Relaxed structures: Fm-3m PaAs(100) on Fm-3m Ag(100)

1 cell of PaAs(100) on 2 of Ag(100), with [01-1] along [001]; the film is strained by +0.1% and +0.1% in the plane and +0.1% along its normal. The learned potential PET-MAD placed the film on the substrate, for up to three pairs of terminations. DFT then relaxed up to 6 Å on each side of the interface, with the rest of the substrate held and the rest of the film rigid, and the same atoms of each slab alone.

The interface (12 Ag, 4 As and 4 Pa atoms), relaxed in r2SCAN+rVV10:
20
Lattice="2.8869 2.8869 0 -2.8869 2.8869 0 0 0 34.56" pbc="T T F"
Ag 1.441 1.445 6.602
Ag 1.441 4.332 6.602
Ag -0.002 2.887 8.61
Ag 2.885 2.887 8.61
Ag -1.443 1.445 10.655
Ag 1.444 1.445 10.655
Ag 0.001 0.002 12.69
Ag 0 2.889 12.69
Ag -1.443 1.445 14.687
Ag 1.443 1.446 14.74
Ag 0 0.002 16.759
Ag 0 2.889 16.759
As -1.452 1.456 19.102
Pa 1.435 1.456 19.342
Pa -1.456 1.46 22.091
As 1.431 1.46 22.184
As 1.426 4.347 24.945
Pa 1.431 1.458 25.052
Pa 1.426 4.327 27.682
As 1.42 1.435 28.052

The strained slab of Fm-3m PaAs(100) alone (4 As and 4 Pa atoms), relaxed in r2SCAN+rVV10:
8
Lattice="2.8869 2.8869 0 -2.8869 2.8869 0 0 0 22.4" pbc="T T F"
As -1.464 1.468 6.674
Pa 1.423 1.468 7.057
Pa -1.464 1.476 9.703
As 1.424 1.476 9.846
As -1.466 1.48 12.578
Pa 1.426 1.478 12.686
Pa 1.421 4.347 15.315
As 1.415 1.455 15.685
